Relaxed point defects in AlGa2N3 (P-4m2)

Each is one defect in a periodic cell, named by the atoms that it adds and removes. Nearby atoms may have rearranged, and its site needn't be the most stable one. Unless it was free, the lattice is the bulk crystal's, which may come from another functional.

N in place of one Ga atom (Al32Ga63N97, charge +1, atomic moments summing to 0.8 μB), loosely relaxed in r2SCAN:
192
Lattice="6.3042 6.3042 0 -6.3042 6.3042 0 0 0 26.7004" pbc="T T T"
N -0.001 3.151 0.008
N 3.151 3.151 0.008
N -3.153 6.303 0.008
N -0.001 6.304 0.008
N 3.151 6.303 0.008
N 6.303 6.302 0.008
N -0.001 9.455 0.008
N 3.151 9.455 0.008
Al -0.001 1.574 1.07
Al -3.152 4.727 1.07
Al -0.001 4.727 1.07
Al 3.151 4.727 1.07
Al -3.153 7.879 1.07
Al -0.001 7.879 1.07
Al 3.152 7.878 1.07
Al -0.001 11.031 1.071
N 1.575 1.574 2.142
N -1.577 4.727 2.141
N 1.575 4.727 2.141
N 4.727 4.726 2.141
N -1.577 7.879 2.141
N 1.576 7.879 2.141
N 4.728 7.878 2.142
N 1.576 11.031 2.141
Al -1.576 3.151 3.196
Al 1.574 3.151 3.197
Al -4.729 6.302 3.197
Al -1.576 6.303 3.198
Al 1.575 6.303 3.198
Al 4.727 6.302 3.197
Al -1.577 9.454 3.197
Al 1.575 9.455 3.197
N 3.151 3.149 4.256
N -0.001 3.151 4.258
N -3.152 6.302 4.258
N -0.001 6.304 4.259
N 3.151 6.303 4.258
N 6.303 6.302 4.258
N -0.001 9.453 4.258
N 3.152 9.454 4.256
Ga -0.001 1.575 5.395
Ga -3.15 4.725 5.395
Ga 0 4.727 5.397
Ga 3.149 4.725 5.395
Ga -3.153 7.879 5.395
Ga -0.001 7.879 5.398
Ga 3.151 7.879 5.395
Ga -0.001 11.029 5.395
N 1.576 1.575 6.545
N 4.727 7.879 6.545
N -1.579 11.028 6.545
N 1.577 11.028 6.545
N -1.574 4.724 6.552
N 1.573 4.723 6.552
N -1.579 7.878 6.55
N 1.578 7.878 6.55
Ga -1.563 3.139 7.679
Ga 1.562 3.138 7.679
Ga -4.737 6.308 7.668
Ga -1.575 6.301 7.671
Ga 1.573 6.301 7.671
Ga 4.736 6.309 7.668
Ga -1.575 9.455 7.67
Ga 1.574 9.455 7.67
N -3.14 3.157 8.818
N -0.001 3.204 8.818
N 3.139 3.157 8.819
N -3.166 6.299 8.817
N -0.001 6.305 8.822
N 3.165 6.299 8.817
N -0.001 9.445 8.82
N -0.001 12.52 8.781
Ga -3.153 4.729 9.944
Ga -0.001 4.733 9.949
Ga 3.151 4.728 9.944
Ga -3.233 7.88 9.889
Ga -0.001 7.877 9.937
Ga 3.23 7.88 9.887
Ga -0.001 11.021 9.943
N -0.004 1.581 10.241
N -1.213 1.586 10.983
N 1.217 1.586 10.986
N -4.731 4.731 11.083
N -1.577 4.728 11.085
N 1.575 4.729 11.085
N 4.729 4.731 11.082
N -1.645 7.881 11.062
N 1.643 7.881 11.062
Ga -1.521 3.199 12.238
Ga 1.52 3.197 12.236
Ga -4.785 6.263 12.232
Ga -1.589 6.314 12.208
Ga 1.588 6.314 12.207
Ga 4.785 6.261 12.234
Ga -1.588 9.449 12.207
Ga 1.588 9.449 12.206
N -3.123 3.137 13.316
N 3.122 3.138 13.316
N -3.184 6.323 13.314
N 0 6.311 13.331
N 3.184 6.323 13.314
N 0 9.453 13.33
N 0 3.165 13.392
N 0 12.602 13.388
Ga -0.001 1.579 14.523
Ga -3.154 4.731 14.476
Ga 3.152 4.73 14.476
Ga -0.001 4.755 14.514
Ga -3.163 7.882 14.489
Ga -0.001 7.882 14.486
Ga 3.162 7.882 14.49
Ga -0.001 11.01 14.512
N -4.72 4.721 15.612
N -1.588 4.739 15.612
N 1.585 4.739 15.612
N 4.718 4.721 15.612
N -4.726 7.881 15.626
N -1.582 7.882 15.605
N 1.58 7.882 15.605
N 4.724 7.881 15.626
Ga -1.582 3.159 16.769
Ga 1.579 3.158 16.769
Ga -4.725 6.301 16.77
Ga -1.583 6.312 16.767
Ga 1.58 6.312 16.768
Ga 4.722 6.3 16.77
Ga -1.582 9.452 16.767
Ga 1.58 9.452 16.767
N -3.154 3.153 17.894
N -0.002 3.158 17.886
N 3.151 3.153 17.894
N -3.153 6.305 17.895
N -0.001 6.307 17.885
N 3.151 6.305 17.895
N -0.001 9.455 17.885
N -0.001 12.604 17.887
Ga -0.002 1.577 19.035
Ga -3.153 4.729 19.043
Ga -0.002 4.732 19.038
Ga 3.151 4.729 19.042
Ga -3.155 7.881 19.042
Ga -0.002 7.881 19.038
Ga 3.152 7.881 19.042
Ga -0.002 11.03 19.038
N -1.575 1.577 20.165
N 1.572 1.576 20.165
N -1.576 4.729 20.166
N 1.573 4.729 20.166
N 4.728 4.728 20.166
N -1.577 7.881 20.165
N 1.574 7.881 20.165
N 1.574 11.032 20.166
Ga -1.576 3.152 21.314
Ga 1.574 3.152 21.314
Ga -4.73 6.304 21.313
Ga -1.577 6.305 21.314
Ga 1.575 6.305 21.314
Ga 4.728 6.304 21.314
Ga -1.577 9.456 21.314
Ga 1.574 9.456 21.314
N -0.001 0 22.457
N -3.153 3.152 22.456
N -0.001 3.152 22.457
N 3.151 3.152 22.456
N -3.154 6.304 22.456
N -0.001 6.303 22.457
N 3.151 6.304 22.456
N -0.001 9.456 22.457
Al -0.001 1.576 23.514
Al -3.154 4.727 23.513
Al -0.001 4.728 23.514
Al 3.152 4.728 23.513
Al -3.153 7.88 23.513
Al -0.001 7.879 23.513
Al 3.151 7.88 23.513
Al -0.001 11.032 23.513
N 1.576 1.575 24.574
N -1.577 4.727 24.574
N 1.576 4.727 24.574
N 4.727 4.727 24.574
N -1.577 7.879 24.574
N 1.575 7.879 24.574
N 4.727 7.879 24.574
N 1.575 11.032 24.574
Al -1.577 3.151 25.642
Al 1.575 3.151 25.642
Al -4.729 6.303 25.642
Al -1.577 6.303 25.641
Al 1.575 6.303 25.641
Al 4.727 6.303 25.641
Al -1.577 9.455 25.641
Al 1.575 9.455 25.641

N in place of one Ga atom (Al32Ga63N97, charge -1, atomic moments summing to 0.7 μB), loosely relaxed in r2SCAN:
192
Lattice="6.3042 6.3042 0 -6.3042 6.3042 0 0 0 26.7004" pbc="T T T"
N -3.141 6.297 -0.002
N -0.001 6.299 0.009
N -3.141 9.464 -0.002
N -0.001 9.462 0.01
Al 0.004 1.576 1.038
Al 3.118 7.88 1.038
Al -3.155 4.729 1.086
Al -0.003 4.715 1.085
Al 3.15 4.728 1.086
Al -3.121 7.88 1.055
Al 0.001 7.88 1.082
Al -0.004 11.046 1.085
N 4.701 7.88 2.014
N -1.576 4.702 2.142
N 4.729 4.755 2.142
N -4.7 7.88 2.069
N -1.563 7.88 2.143
N 1.568 7.88 2.142
N 1.566 4.702 2.151
N -4.738 4.755 2.151
Al -1.616 3.071 3.175
Al 1.627 3.093 3.186
Al -1.567 6.286 3.215
Al 1.575 6.289 3.219
Al -4.677 6.363 3.186
Al 4.688 6.385 3.175
Al -1.567 9.475 3.215
Al 1.575 9.472 3.219
N 0.013 0.256 4.174
N 0.013 2.897 4.174
N -3.135 6.31 4.24
N 3.147 6.305 4.239
N -3.135 9.451 4.24
N 3.147 9.456 4.239
N 0.004 6.235 4.257
N 0.004 9.526 4.257
N -0.592 1.576 4.542
Ga 0.005 4.603 5.427
Ga -3.148 4.728 5.392
Ga 3.156 4.728 5.392
Ga -3.19 7.88 5.439
Ga 0.008 7.88 5.4
Ga 3.219 7.88 5.419
Ga 0.005 11.158 5.427
N -1.572 4.705 6.529
N 1.585 4.706 6.528
N -4.719 4.751 6.528
N 4.732 4.752 6.529
N -1.55 7.88 6.528
N 1.571 7.88 6.521
N -4.664 7.88 6.576
N 4.614 7.88 6.665
Ga -1.566 3.126 7.684
Ga 1.584 3.096 7.651
Ga -1.567 6.301 7.658
Ga 1.586 6.3 7.653
Ga 4.738 6.33 7.684
Ga -4.72 6.361 7.651
Ga -1.567 9.459 7.658
Ga 1.586 9.46 7.653
N -3.166 3.171 8.83
N 0.014 3.162 8.825
N -6.291 6.294 8.825
N -3.127 6.292 8.822
N 0.01 6.301 8.805
N 3.138 6.286 8.83
N -3.127 9.468 8.822
N 0.01 9.46 8.805
Ga 0.007 1.576 9.93
Ga -3.148 4.734 9.948
Ga 0.012 4.728 9.939
Ga 3.156 4.722 9.948
Ga -3.141 7.88 9.925
Ga 0.005 7.88 9.928
Ga 3.15 7.88 9.926
Ga 0.012 11.032 9.939
N -1.574 1.576 11.082
N -4.724 4.728 11.099
N -1.565 4.73 11.094
N 1.58 4.728 11.099
N -4.719 7.88 11.084
N -1.567 7.88 11.086
N 1.576 7.88 11.087
N -1.565 11.031 11.094
Ga 1.579 3.149 12.21
Ga -1.571 3.151 12.207
Ga -4.725 6.307 12.21
Ga -1.571 6.306 12.211
Ga 1.58 6.306 12.212
Ga 4.733 6.306 12.207
Ga -1.571 9.455 12.21
Ga 1.58 9.455 12.212
N 0.003 0.003 13.361
N 0.003 3.15 13.361
N -3.147 3.151 13.36
N -3.148 6.306 13.361
N 0.004 6.306 13.363
N 3.157 6.306 13.36
N -3.148 9.454 13.361
N 0.004 9.455 13.363
Ga 0.003 1.576 14.487
Ga -3.147 4.728 14.483
Ga 0.005 4.728 14.483
Ga 3.157 4.728 14.483
Ga -3.148 7.88 14.487
Ga 0.004 7.88 14.488
Ga 3.158 7.88 14.486
Ga 0.005 11.033 14.483
N -1.572 1.576 15.635
N -4.723 4.729 15.631
N -1.571 4.728 15.631
N 1.581 4.728 15.631
N -4.724 7.88 15.634
N -1.572 7.88 15.634
N 1.582 7.88 15.633
N -1.571 11.033 15.631
Ga -1.572 3.153 16.761
Ga 1.581 3.153 16.76
Ga -4.723 6.304 16.76
Ga -1.571 6.304 16.76
Ga 1.581 6.304 16.76
Ga 4.733 6.304 16.761
Ga -1.571 9.457 16.76
Ga 1.581 9.457 16.76
N -3.148 3.153 17.904
N 0.005 3.153 17.903
N -6.3 6.304 17.903
N -3.148 6.304 17.904
N 0.005 6.304 17.903
N 3.156 6.304 17.904
N -3.148 9.457 17.904
N 0.005 9.457 17.903
Ga 0.003 1.576 19.034
Ga -3.15 4.728 19.036
Ga 0.003 4.728 19.036
Ga 3.155 4.728 19.036
Ga -3.15 7.88 19.035
Ga 0.003 7.88 19.034
Ga 3.154 7.88 19.034
Ga 0.003 11.033 19.036
N -1.574 1.576 20.173
N -4.726 4.729 20.176
N -1.574 4.727 20.175
N 1.578 4.727 20.176
N -4.726 7.88 20.174
N -1.574 7.88 20.174
N 1.578 7.88 20.174
N -1.573 11.033 20.176
Ga -1.576 3.15 21.313
Ga 1.577 3.151 21.314
Ga -4.727 6.306 21.314
Ga -1.575 6.304 21.312
Ga 1.577 6.305 21.313
Ga 4.728 6.306 21.313
Ga -1.575 9.456 21.312
Ga 1.577 9.456 21.313
N 0 0.004 22.462
N 0 3.148 22.462
N -3.15 6.305 22.462
N 0 6.304 22.46
N 3.152 6.306 22.462
N -3.15 9.455 22.462
N 0 9.457 22.46
N 3.152 9.455 22.462
Al 0 1.576 23.521
Al -3.152 4.728 23.512
Al -0.001 4.725 23.511
Al 3.152 4.728 23.513
Al -3.149 7.88 23.517
Al -0.001 7.88 23.512
Al 3.149 7.88 23.519
Al -0.001 11.035 23.511
N -4.73 4.729 24.565
N -1.576 4.728 24.568
N 1.574 4.727 24.565
N 4.729 4.728 24.568
N -4.723 7.88 24.576
N -1.572 7.88 24.576
N 1.57 7.88 24.575
N 4.724 7.88 24.58
Al -1.582 3.157 25.646
Al 1.583 3.157 25.641
Al -4.721 6.3 25.641
Al -1.57 6.299 25.643
Al 1.565 6.297 25.639
Al 4.722 6.3 25.646
Al -1.57 9.462 25.643
Al 1.565 9.464 25.639
N 0.004 3.161 26.686
N 3.133 6.291 26.692
N 3.133 9.469 26.692
N 0.004 12.6 26.686

N in place of one Al atom (Al31Ga64N97, charge -2), loosely relaxed in r2SCAN:
192
Lattice="6.3042 6.3042 0 -6.3042 6.3042 0 0 0 26.7004" pbc="T T T"
N -3.136 3.144 0.018
N -3.145 6.312 0.01
N -0.004 6.269 0.007
N 0.157 3.153 0.129
N 0.937 1.879 0.61
Al -3.162 7.954 0.977
Al -0.034 10.972 1.033
Al -3.158 4.734 1.059
Al 0.024 4.743 1.124
Al 3.183 4.764 1.067
Al -0.016 7.848 1.066
Al 3.151 7.874 1.102
N 1.569 1.757 2.02
N -1.584 4.745 2.144
N -1.603 7.891 2.118
N 1.521 7.895 2.148
N 1.555 11.047 2.115
N 4.72 4.722 2.166
N 1.596 4.788 2.159
N 4.53 7.893 2.259
Al -4.828 6.38 3.059
Al -1.609 3.129 3.161
Al 1.547 3.226 3.181
Al -1.619 6.329 3.165
Al 1.566 6.348 3.209
Al 4.699 6.349 3.153
Al -1.608 9.46 3.179
Al 1.555 9.479 3.178
N -0.022 0.033 4.228
N -0.021 3.187 4.249
N -3.231 6.362 4.185
N -3.195 3.204 4.272
N 3.119 3.166 4.255
N -0.042 6.33 4.251
N 3.118 6.305 4.29
N -0.029 9.475 4.251
Ga -3.208 4.783 5.35
Ga -0.024 1.601 5.358
Ga 3.123 4.742 5.391
Ga -0.037 4.754 5.376
Ga -3.191 7.898 5.367
Ga -0.026 7.904 5.378
Ga 3.131 7.909 5.363
Ga -0.025 11.066 5.356
N -1.596 1.6 6.53
N 1.547 1.593 6.537
N 1.539 4.742 6.546
N 4.709 4.746 6.536
N -1.622 4.762 6.523
N -1.61 7.897 6.531
N 1.55 7.901 6.538
N 1.539 11.064 6.536
Ga -1.604 3.178 7.641
Ga 4.708 6.326 7.647
Ga 1.553 9.481 7.646
Ga 1.549 3.167 7.656
Ga -4.755 6.326 7.657
Ga -1.602 6.325 7.653
Ga 1.553 6.324 7.652
Ga -1.597 9.474 7.65
N -0.029 3.168 8.806
N 3.131 3.165 8.807
N -3.175 6.32 8.81
N -0.024 6.319 8.808
N 3.132 6.319 8.806
N 6.28 6.32 8.811
N -0.021 9.47 8.807
N 3.13 9.473 8.804
Ga -0.02 1.592 9.932
Ga -3.168 4.741 9.932
Ga -0.017 4.742 9.931
Ga 3.137 4.742 9.93
Ga -3.168 7.894 9.933
Ga -0.015 7.894 9.931
Ga 3.137 7.895 9.929
Ga -0.016 11.045 9.931
N 1.56 1.584 11.08
N -1.591 4.735 11.081
N 1.562 4.735 11.078
N 4.713 4.735 11.08
N -1.59 7.888 11.081
N 1.562 7.887 11.079
N 4.711 7.888 11.082
N 1.561 11.039 11.08
Ga -1.585 3.158 12.212
Ga 1.568 3.158 12.21
Ga -4.737 6.31 12.21
Ga -1.584 6.31 12.211
Ga 1.568 6.31 12.21
Ga 4.72 6.31 12.211
Ga -1.584 9.462 12.211
Ga 1.568 9.462 12.21
N -0.007 3.153 13.352
N 3.144 3.153 13.352
N -3.16 6.305 13.352
N -0.007 6.305 13.352
N 3.145 6.305 13.352
N 6.297 6.305 13.352
N -0.007 9.457 13.352
N 3.144 9.457 13.353
Ga -0.003 1.575 14.491
Ga -3.155 4.727 14.49
Ga -0.003 4.727 14.491
Ga 3.149 4.727 14.49
Ga -3.155 7.88 14.49
Ga -0.003 7.879 14.491
Ga 3.149 7.879 14.491
Ga -0.003 11.031 14.49
N -1.578 4.722 15.625
N 1.574 4.722 15.625
N -4.73 7.875 15.625
N -1.578 7.875 15.625
N 1.574 7.875 15.625
N 4.726 7.874 15.625
N -1.578 11.026 15.625
N 1.574 11.027 15.624
Ga -1.574 3.145 16.77
Ga 1.579 3.145 16.771
Ga -4.726 6.297 16.77
Ga -1.574 6.298 16.77
Ga 1.579 6.297 16.77
Ga 4.73 6.296 16.77
Ga -1.573 9.45 16.771
Ga 1.578 9.45 16.77
N 0.004 3.138 17.897
N -3.148 6.292 17.896
N 0.004 6.293 17.895
N 3.155 6.291 17.897
N -3.148 9.443 17.899
N 0.004 9.445 17.898
N 3.155 9.443 17.897
N 0.004 12.592 17.896
Ga 0.008 1.557 19.048
Ga -3.145 4.714 19.049
Ga 0.007 4.715 19.045
Ga 0.008 7.867 19.049
Ga 3.159 7.865 19.05
Ga 3.161 4.714 19.052
Ga -3.142 7.865 19.051
Ga 0.01 11.018 19.053
N -1.567 4.709 20.165
N 1.582 4.711 20.167
N -4.72 7.853 20.166
N -1.564 7.859 20.171
N 1.584 7.863 20.17
N 4.737 7.86 20.166
N -1.566 11.014 20.172
N 1.588 11.012 20.173
Ga -1.563 3.132 21.325
Ga 1.578 3.127 21.32
Ga -4.707 6.28 21.34
Ga -1.559 6.279 21.332
Ga 1.584 6.287 21.33
Ga 4.743 6.285 21.336
Ga -1.561 9.436 21.335
Ga 1.595 9.437 21.339
N -3.152 9.415 22.432
N 0.007 3.129 22.451
N -6.286 6.292 22.455
N -3.122 6.264 22.466
N 0.012 6.267 22.466
N 3.159 6.287 22.451
N 0.019 9.432 22.456
N 3.178 9.428 22.458
Al 0.02 1.557 23.54
Al 3.143 4.688 23.5
Al -3.144 7.848 23.527
Al 0.017 7.854 23.526
Al 3.175 7.859 23.541
Al 0.033 11.025 23.545
Al -3.118 4.687 23.562
Al 0.022 4.683 23.551
N -1.594 10.986 24.476
N -4.683 4.704 24.558
N -1.529 4.66 24.631
N 1.595 4.684 24.576
N -1.561 7.847 24.563
N -4.709 7.874 24.551
N 1.591 7.852 24.567
N 4.751 7.855 24.59
Al 4.719 6.239 25.642
Al 1.575 6.269 25.646
Al 1.601 9.45 25.646
Al -1.508 9.47 25.608
Al 1.671 3.085 25.716
Al -1.577 6.273 25.658
Al -4.81 6.361 25.749
Al -1.505 3.054 25.759
N -0.077 12.24 26.509
N 3.126 6.311 26.695
N 0.031 9.36 26.688
N -3.022 9.542 26.676

N in place of one Al atom (Al31Ga64N97, charge -1, atomic moments summing to 0.7 μB), loosely relaxed in r2SCAN:
192
Lattice="6.3042 6.3042 0 -6.3042 6.3042 0 0 0 26.7004" pbc="T T T"
N -3.134 3.14 0.017
N -3.138 6.303 0.006
N 0.003 6.263 0.012
N 3.138 6.308 -0.002
N 0.163 3.099 0.148
N 0.905 1.87 0.631
Al -3.122 7.917 0.988
Al -0.024 11.002 1.045
Al -3.156 4.725 1.062
Al 0.015 4.742 1.141
Al 3.175 4.756 1.067
Al -0.011 7.859 1.065
Al 3.152 7.873 1.108
N 1.526 1.743 1.991
N -1.587 4.739 2.143
N 4.722 4.726 2.15
N -1.599 7.89 2.121
N 1.524 7.895 2.142
N 1.559 11.047 2.113
N 1.593 4.78 2.151
N 4.555 7.895 2.239
Al -4.824 6.356 3.084
Al -1.617 3.124 3.171
Al 1.525 3.231 3.192
Al -1.614 6.322 3.175
Al 1.563 6.346 3.209
Al 4.694 6.352 3.155
Al -1.604 9.467 3.181
Al 1.553 9.476 3.182
N -0.024 0.033 4.221
N -0.03 3.184 4.249
N 3.11 3.157 4.229
N -0.04 6.327 4.246
N -3.231 6.361 4.177
N -0.031 9.475 4.244
N -3.199 3.199 4.267
N 3.117 6.303 4.277
Ga -0.028 1.597 5.365
Ga 3.119 4.738 5.385
Ga -3.21 4.778 5.355
Ga -0.04 4.753 5.384
Ga -3.193 7.898 5.369
Ga -0.027 7.903 5.38
Ga 3.127 7.904 5.368
Ga -0.029 11.065 5.359
N 1.546 1.592 6.528
N 1.54 4.739 6.536
N 4.704 4.742 6.524
N -1.626 4.761 6.517
N -1.612 7.896 6.521
N 1.547 7.898 6.532
N 4.704 7.901 6.524
N 1.537 11.062 6.528
Ga -1.606 3.176 7.643
Ga 4.705 6.322 7.648
Ga 1.551 9.479 7.647
Ga 1.55 3.165 7.655
Ga -4.756 6.325 7.657
Ga -1.604 6.324 7.654
Ga 1.553 6.32 7.653
Ga -1.599 9.473 7.65
N -0.029 3.167 8.798
N 3.13 3.164 8.801
N -3.177 6.319 8.804
N -0.025 6.318 8.801
N 3.131 6.317 8.8
N 6.278 6.318 8.804
N -0.024 9.469 8.8
N 3.127 9.471 8.799
Ga -0.021 1.59 9.931
Ga -3.169 4.74 9.932
Ga -0.018 4.74 9.931
Ga 3.136 4.74 9.93
Ga -3.169 7.893 9.934
Ga -0.016 7.892 9.931
Ga 3.136 7.893 9.929
Ga -0.017 11.044 9.931
N 1.559 1.583 11.076
N -1.592 4.734 11.076
N 1.561 4.734 11.075
N 4.713 4.734 11.077
N -1.591 7.887 11.077
N 1.561 7.886 11.075
N 4.711 7.887 11.077
N 1.56 11.038 11.076
Ga -1.584 3.158 12.211
Ga 1.567 3.158 12.21
Ga -4.737 6.309 12.209
Ga -1.584 6.309 12.21
Ga 1.568 6.309 12.209
Ga 4.72 6.309 12.21
Ga -1.584 9.461 12.211
Ga 1.568 9.461 12.21
N -0.007 3.153 13.351
N 3.144 3.152 13.351
N -3.16 6.305 13.351
N -0.007 6.305 13.351
N 3.145 6.304 13.351
N 6.297 6.305 13.351
N -0.007 9.457 13.351
N 3.145 9.457 13.352
Ga -0.004 1.575 14.49
Ga -3.156 4.727 14.49
Ga -0.004 4.728 14.49
Ga 3.148 4.727 14.49
Ga -3.156 7.88 14.49
Ga -0.004 7.88 14.49
Ga 3.148 7.88 14.49
Ga -0.004 11.032 14.49
N -1.579 4.722 15.627
N 1.574 4.722 15.627
N -4.731 7.874 15.626
N -1.579 7.875 15.626
N 1.573 7.875 15.626
N 4.726 7.874 15.627
N -1.579 11.027 15.627
N 1.573 11.027 15.626
Ga -1.574 3.145 16.77
Ga 1.579 3.145 16.77
Ga -4.726 6.297 16.769
Ga -1.575 6.298 16.769
Ga 1.578 6.298 16.768
Ga 4.73 6.297 16.77
Ga -1.574 9.45 16.77
Ga 1.577 9.45 16.769
N 0.004 3.138 17.902
N -3.149 6.293 17.901
N 0.003 6.293 17.9
N 3.154 6.292 17.901
N -3.149 9.444 17.903
N 0.003 9.445 17.902
N 3.154 9.444 17.901
N 0.004 12.595 17.901
Ga 0.009 1.559 19.049
Ga -3.145 4.715 19.047
Ga 0.007 4.715 19.044
Ga 3.16 4.715 19.049
Ga 0.008 7.868 19.048
Ga 3.159 7.867 19.048
Ga -3.143 7.866 19.05
Ga 0.009 11.019 19.051
N -1.567 4.711 20.171
N 1.583 4.714 20.174
N -4.718 7.857 20.178
N -1.565 7.86 20.178
N 1.584 7.864 20.177
N 4.736 7.862 20.173
N -1.567 11.016 20.177
N 1.587 11.013 20.179
Ga -1.564 3.134 21.322
Ga 1.584 3.132 21.321
Ga -4.707 6.28 21.337
Ga -1.559 6.28 21.327
Ga 1.587 6.288 21.329
Ga 4.742 6.287 21.329
Ga -1.561 9.439 21.329
Ga 1.594 9.438 21.335
N 0.009 3.131 22.457
N -6.288 6.289 22.46
N -3.121 6.264 22.474
N 0.013 6.272 22.472
N 3.163 6.289 22.464
N -3.144 9.427 22.45
N 0.017 9.434 22.464
N 3.176 9.431 22.467
Al 0.02 1.556 23.525
Al 0.021 4.689 23.538
Al 3.161 4.701 23.509
Al -3.135 7.85 23.515
Al 0.019 7.856 23.524
Al 3.177 7.862 23.538
Al 0.029 11.022 23.535
Al -3.116 4.687 23.556
N -4.705 7.87 24.548
N -1.576 11.001 24.526
N -1.547 1.552 24.593
N -4.689 4.709 24.569
N -1.524 4.656 24.638
N 1.593 4.696 24.581
N -1.559 7.846 24.572
N 1.592 7.858 24.574
Al 1.673 3.103 25.65
Al 1.584 6.281 25.65
Al 1.601 9.448 25.648
Al -1.524 9.456 25.616
Al -1.521 3.054 25.74
Al -4.762 6.331 25.697
Al -1.565 6.269 25.655
Al 4.733 6.266 25.658
N -0.029 12.374 26.574
N 0.022 9.398 26.694
N -3.064 9.506 26.683

Ga in place of one N atom (Al32Ga65N95, charge +2, atomic moments summing to 1.5 μB), relaxed in r2SCAN:
192
Lattice="6.3042 6.3042 0 -6.3042 6.3042 0 0 0 26.7004" pbc="T T T"
Al -0.008 1.576 1.042
Al -3.159 4.729 1.044
Al -0.007 4.727 1.044
Al 3.145 4.727 1.044
Al -3.158 7.88 1.042
Al -0.007 7.88 1.042
Al 3.145 7.88 1.042
Al -0.007 11.033 1.044
N 1.569 1.576 2.108
N -1.583 4.728 2.117
N 1.569 4.726 2.115
N 4.721 4.728 2.117
N -1.583 7.88 2.113
N 1.569 7.88 2.111
N 4.72 7.881 2.113
N 1.569 11.035 2.115
Al 1.569 3.146 3.149
Al -4.735 6.311 3.149
Al 1.57 6.305 3.147
Al 1.57 9.456 3.147
Al -1.583 3.15 3.153
Al -1.582 6.307 3.153
Al 4.721 6.307 3.153
Al -1.582 9.454 3.153
N -0.004 0.009 4.214
N -0.004 3.144 4.214
N 3.144 3.144 4.214
N -3.161 6.312 4.214
N -0.003 6.305 4.212
N 3.143 6.306 4.213
N -0.003 9.456 4.212
N 3.143 9.455 4.213
Ga -0.009 1.577 5.346
Ga -3.167 4.734 5.322
Ga 0.005 4.723 5.321
Ga 3.137 4.723 5.322
Ga -3.157 7.88 5.346
Ga 0.005 7.88 5.332
Ga 3.135 7.88 5.333
Ga 0.005 11.038 5.321
N 1.569 1.576 6.51
N -1.581 4.728 6.457
N 1.571 4.728 6.494
N 4.723 4.728 6.457
N -1.568 7.88 6.499
N 1.569 7.88 6.508
N 4.707 7.88 6.5
N 1.571 11.033 6.494
Ga -1.637 3.178 7.569
Ga 1.571 3.155 7.607
Ga -4.734 6.302 7.606
Ga -1.528 6.279 7.568
Ga 1.57 6.298 7.611
Ga 4.667 6.279 7.569
Ga -1.528 9.482 7.568
Ga 1.57 9.463 7.611
N -0.049 3.197 8.723
N 3.19 3.197 8.723
N -3.115 6.259 8.723
N 6.255 6.259 8.723
N 0.007 6.297 8.788
N 3.133 6.298 8.788
N 0.007 9.464 8.787
N 3.133 9.463 8.788
Ga -0.343 1.576 9.681
Ga -2.826 7.88 9.682
Ga -3.141 4.731 9.92
Ga -0.022 4.725 9.921
Ga 3.164 4.725 9.92
Ga 0.05 7.88 9.9
Ga 3.085 7.88 9.901
Ga -0.022 11.036 9.921
Ga 1.569 1.577 10.997
N -1.582 4.728 11.08
N 1.571 4.704 11.084
N 4.722 4.729 11.08
N -4.733 4.752 11.084
N -1.503 7.88 11.078
N 1.567 7.88 11.087
N 4.639 7.88 11.078
Ga -1.596 3.158 12.224
Ga -1.569 6.299 12.223
Ga 4.708 6.299 12.224
Ga -1.569 9.462 12.223
Ga 1.569 6.335 12.255
Ga 1.569 9.425 12.255
Ga 1.571 3.426 12.528
Ga -4.733 6.03 12.528
N -0.062 3.179 13.431
N -3.101 6.277 13.432
N -0.008 6.305 13.373
N 3.146 6.305 13.373
N 6.243 6.277 13.431
N -3.101 9.484 13.432
N -0.008 9.456 13.373
N 3.146 9.456 13.373
Ga -0.006 7.88 14.539
Ga 3.146 7.88 14.54
Ga -0.018 1.576 14.564
Ga -3.129 4.679 14.59
Ga -0.033 4.778 14.589
Ga 3.175 4.778 14.59
Ga -3.143 7.88 14.565
Ga -0.033 10.983 14.589
N 1.571 1.576 15.649
N -1.581 4.728 15.701
N 1.57 4.736 15.657
N 4.723 4.729 15.702
N -1.572 7.88 15.667
N 1.57 7.88 15.651
N 4.714 7.88 15.665
N 1.57 11.025 15.658
Ga -1.581 3.141 16.838
Ga 1.571 3.154 16.816
Ga -4.733 6.303 16.816
Ga -1.583 6.315 16.838
Ga 1.57 6.315 16.823
Ga 4.724 6.316 16.838
Ga -1.583 9.446 16.838
Ga 1.57 9.446 16.823
N 0.001 0.003 17.932
N 0.001 3.149 17.932
N 3.14 3.15 17.933
N -3.164 6.307 17.933
N -0.003 6.307 17.934
N 3.143 6.307 17.934
N -0.003 9.454 17.934
N 3.143 9.454 17.934
Ga 0 1.576 19.087
Ga -3.16 4.728 19.083
Ga -0.004 4.728 19.083
Ga 3.144 4.729 19.083
Ga -3.162 7.881 19.087
Ga -0.004 7.88 19.089
Ga 3.144 7.88 19.089
Ga -0.004 11.033 19.083
N 1.57 1.576 20.202
N -1.582 4.728 20.192
N 1.57 4.728 20.197
N 4.722 4.728 20.192
N -1.584 7.88 20.195
N 1.57 7.88 20.201
N 4.724 7.88 20.195
N 1.57 11.033 20.197
Ga -1.582 3.153 21.341
Ga 1.569 3.153 21.345
Ga -4.735 6.303 21.345
Ga -1.583 6.304 21.341
Ga 1.569 6.303 21.344
Ga 4.722 6.304 21.341
Ga -1.583 9.457 21.341
Ga 1.569 9.457 21.344
N -0.008 3.152 22.474
N 3.146 3.152 22.474
N -3.158 6.304 22.474
N -0.008 6.304 22.474
N 3.146 6.304 22.473
N 6.296 6.304 22.474
N -0.008 9.457 22.474
N 3.146 9.457 22.473
Al -0.008 1.576 23.524
Al -3.159 4.728 23.524
Al -0.008 4.728 23.524
Al 3.145 4.728 23.524
Al -3.159 7.88 23.524
Al -0.008 7.88 23.523
Al 3.145 7.88 23.523
Al -0.008 11.032 23.524
N 1.568 1.576 24.577
N -1.584 4.728 24.577
N 1.568 4.728 24.577
N 4.721 4.728 24.577
N -1.583 7.88 24.577
N 1.568 7.88 24.577
N 4.72 7.88 24.577
N 1.569 11.032 24.577
Al -1.585 3.152 25.633
Al 1.568 3.152 25.633
Al -4.736 6.304 25.633
Al -1.584 6.304 25.633
Al 1.568 6.304 25.633
Al 4.72 6.304 25.633
Al -1.584 9.457 25.633
Al 1.568 9.457 25.633
N -0.009 3.152 26.695
N 3.145 3.152 26.695
N -3.159 6.304 26.695
N -0.008 6.303 26.696
N 3.144 6.304 26.696
N 6.295 6.304 26.695
N -0.008 9.457 26.696
N 3.144 9.457 26.696
